Relaxed structures from a DFT study of atomic N adsorbed on amorphous SiO2 with 4.1 F per nm²

They can include metastable forms and reference structures, such as a clean host or a free molecule. Learned potentials proposed many of the starting structures, and made any amorphous part.

A slab (F6H6NO54Si29, net moment 1 μB), relaxed in r2SCAN+rVV10 with the first 34 atoms held:
96
Lattice="12.0481 0 0 -0.1842 12.0409 0 0 0 27" pbc="T T F"
H 6.495 8.504 5
H 1.397 2.37 5.221
H 5.891 4.253 5.189
H 11.44 11.547 5.236
O 0.269 11.591 5.618
O 0.771 2.226 5.933
O 8.161 3.645 6.092
H 10.633 4.226 6.212
Si 6.606 3.958 6.436
Si 6.571 8.685 6.449
Si 0.771 0.764 6.654
O 7.192 10.182 6.744
H 2.94 4.14 6.884
Si 9.444 3.98 7.027
O 5.941 2.668 7.147
O 7.549 7.546 7.092
O 5.076 8.57 7.086
O 2.237 0.405 7.21
O 6.488 5.182 7.481
O 9.145 0.083 7.704
O 11.695 0.874 7.784
O 9.067 5.368 7.81
O 3.884 10.753 7.875
O 9.703 2.679 7.951
Si 7.654 6.183 7.968
Si 7.948 10.878 8
Si 3.326 0.06 8.346
Si 10.2 1.178 8.301
Si 4.285 9.267 8.312
O 8.806 9.659 8.647
O 2.967 8.441 8.835
O 6.863 11.426 9.101
O 5.329 9.28 9.562
O 2.308 11.819 9.685
Si 2.993 4.29 8.33
O 2.986 5.885 8.471
Si 5.341 2.52 8.643
O 4.464 1.165 8.654
O 4.366 3.747 8.987
O 1.791 3.554 9.137
O 7.305 6.454 9.52
Si 2.866 7.021 9.584
O 6.545 2.627 9.717
O 10.312 1.107 9.914
Si 9.204 9.477 10.215
O 1.458 6.769 10.343
O 11.718 3.258 10.546
O 10.727 9.9 10.471
O 4.164 7.032 10.567
O 9.014 3.224 10.726
Si 1.287 3.266 10.654
O 8.993 7.972 10.74
Si 7.13 11.528 10.71
Si 10.411 2.39 10.915
Si 7.571 2.509 10.947
Si 4.984 8.402 10.919
Si 7.657 7.087 10.954
Si 1.981 0.245 11.139
O 7.898 0.932 11.123
O 8.224 10.418 11.08
O 1.911 1.871 11.216
O 0.304 11.721 11.334
O 6.418 7.975 11.525
O 1.736 4.498 11.631
Si 11.626 10.338 11.734
O 5.868 11.33 11.711
Si 1.247 6.04 11.781
O 4.008 9.251 11.877
O 7.975 5.942 12.04
O 0.628 9.14 12.021
O 11.763 6.067 12.345
O 2.735 11.59 12.266
O 6.954 3.005 12.36
O 10.601 1.964 12.455
O 2.052 7.004 12.825
Si 3.386 10.275 12.968
O 9.795 11.571 13.104
Si 1.297 8.381 13.301
N 10.878 10.733 13.288
Si 5.878 11.502 13.343
Si 8.483 5.828 13.554
Si 10.011 1.081 13.66
O 6.023 1.004 13.778
Si 7.083 2.216 13.775
F 8.982 4.352 13.794
Si 11.315 6.544 13.845
O 9.726 6.806 13.856
O 2.348 9.441 13.902
O 4.575 10.778 13.926
F 7.162 10.808 13.922
O 8.536 1.567 14.04
O 0.088 7.879 14.265
F 7.32 6.144 14.546
F 10.957 1.209 14.896
F 6.708 3.207 14.922
F 11.651 5.394 14.862

A slab (F6H6NO54Si29, net moment 1 μB), relaxed in r2SCAN+rVV10 with the first 34 atoms held:
96
Lattice="12.0481 0 0 -0.1842 12.0409 0 0 0 27" pbc="T T F"
H 6.495 8.504 5
H 1.397 2.37 5.221
H 5.891 4.253 5.189
H 11.44 11.547 5.236
O 0.269 11.591 5.618
O 0.771 2.226 5.933
O 8.161 3.645 6.092
H 10.633 4.226 6.212
Si 6.606 3.958 6.436
Si 6.571 8.685 6.449
Si 0.771 0.764 6.654
O 7.192 10.182 6.744
H 2.94 4.14 6.884
Si 9.444 3.98 7.027
O 5.941 2.668 7.147
O 7.549 7.546 7.092
O 5.076 8.57 7.086
O 2.237 0.405 7.21
O 6.488 5.182 7.481
O 9.145 0.083 7.704
O 11.695 0.874 7.784
O 9.067 5.368 7.81
O 3.884 10.753 7.875
O 9.703 2.679 7.951
Si 7.654 6.183 7.968
Si 7.948 10.878 8
Si 3.326 0.06 8.346
Si 10.2 1.178 8.301
Si 4.285 9.267 8.312
O 8.806 9.659 8.647
O 2.967 8.441 8.835
O 6.863 11.426 9.101
O 5.329 9.28 9.562
O 2.308 11.819 9.685
Si 2.977 4.284 8.339
O 2.983 5.88 8.488
O 4.478 1.158 8.663
Si 5.351 2.521 8.651
O 4.346 3.727 8.993
O 1.757 3.577 9.155
O 7.311 6.461 9.52
Si 2.856 7.025 9.59
O 6.574 2.672 9.712
O 10.289 1.071 9.903
Si 9.227 9.486 10.206
O 1.432 6.797 10.333
O 10.753 9.913 10.425
O 11.71 3.194 10.637
O 4.148 7.04 10.582
Si 1.28 3.278 10.682
O 8.993 7.988 10.744
Si 7.13 11.504 10.718
O 9.041 3.154 10.903
Si 4.969 8.415 10.926
Si 10.426 2.277 10.984
Si 7.552 2.492 10.985
Si 7.652 7.107 10.952
Si 2.011 0.274 11.135
O 7.859 0.921 11.099
O 8.283 10.453 11.085
O 1.967 1.902 11.224
O 0.331 11.769 11.29
O 6.411 7.994 11.52
O 1.696 4.537 11.641
Si 11.563 10.453 11.708
Si 1.2 6.081 11.774
O 5.92 11.255 11.769
O 3.981 9.262 11.876
O 7.957 5.967 12.05
O 0.475 9.231 12.136
O 11.716 6.11 12.34
O 2.732 11.606 12.272
O 10.703 1.624 12.427
O 6.831 2.943 12.368
O 1.988 7.07 12.808
O 10.584 10.976 12.9
Si 3.364 10.283 12.977
Si 1.223 8.423 13.332
Si 5.926 11.368 13.411
Si 10.452 0.42 13.47
Si 8.371 5.95 13.599
N 8.741 0.515 13.831
Si 6.923 2.231 13.821
O 6.081 0.871 13.872
Si 11.268 6.552 13.852
O 9.686 6.835 13.879
O 2.301 9.469 13.905
O 4.533 10.77 13.949
F 8.69 4.463 13.996
F 7.014 10.409 14.009
O 8.502 1.83 14.197
O 0.051 7.871 14.316
F 7.199 6.472 14.49
F 11.361 0.676 14.725
F 11.595 5.372 14.835
F 6.387 3.231 14.892
